Relaxed structures from a DFT study of a free-standing (-101) film of 4 cation layers cut from monoclinic (P21/c) ZrO2; bare

They can include metastable forms, forms that only their symmetry keeps from distorting, and reference structures, such as a clean host or a free molecule. Many lattices were held, and may come from another functional. Learned potentials proposed many of the starting structures, and made any amorphous part.

A film (16 O and 8 Zr atoms), relaxed in r2SCAN+rVV10:
24
Lattice="5.2336 0 0 0 6.7597 0 0 0 21.1" pbc="T T F"
O 2.758 4.562 6.981
O 1.346 1.061 7.496
Zr 2.667 6.374 7.825
O 3.876 1.344 7.852
Zr 2.458 2.858 8.022
O 0.509 3.152 8.693
O 1.227 5.844 9.194
Zr 0.148 1.083 9.393
O 3.919 6.189 9.525
O 3.081 3.781 9.688
O 2.129 1.421 10.112
Zr 5.035 4.411 10.052
O 4.746 2.336 10.994
Zr 2.417 6.112 11.052
O 0.46 6.735 11.411
O 1.305 4.331 11.577
Zr 2.766 2.678 11.709
O 3.845 4.676 11.906
O 3.124 0.608 12.413
Zr 5.075 0.905 13.078
O 1.26 2.418 13.25
Zr 0.051 4.147 13.276
O 3.963 2.701 13.606
O 0.145 5.96 14.119
